Relaxed crystal structures

Y2Ir2Si (Immm), relaxed in r2SCAN:
{"group": "Immm", "cell": {"a": 3.933, "b": 5.716, "c": 8.762}, "sites": [["Y", "4i", 0, 0, 0.3042], ["Ir", "4g", 0, 0.2495, 0], ["Si", "2b", 0, 0.5, 0.5]]}

Ir3Zn2Si (Cmmm), relaxed in r2SCAN:
{"group": "Cmmm", "cell": {"a": 4.189, "b": 12.574, "c": 6.031}, "sites": [["Ir", "4k", 0, 0, 0.2582], ["Ir", "8n", 0, 0.3286, 0.2663], ["Zn", "2b", 0.5, 0, 0], ["Zn", "2c", 0.5, 0, 0.5], ["Zn", "4i", 0, 0.1664, 0], ["Si", "4j", 0, 0.1611, 0.5]]}

Ir3Zn2Si (P-3m1), relaxed in r2SCAN:
{"group": "P-3m1", "cell": {"a": 4.199, "c": 5.184}, "sites": [["Si", "1a", 0, 0, 0], ["Zn", "2d", "1/3", "2/3", 0.35], ["Ir", "1b", 0, 0, 0.5], ["Ir", "2d", "1/3", "2/3", 0.8499]]}
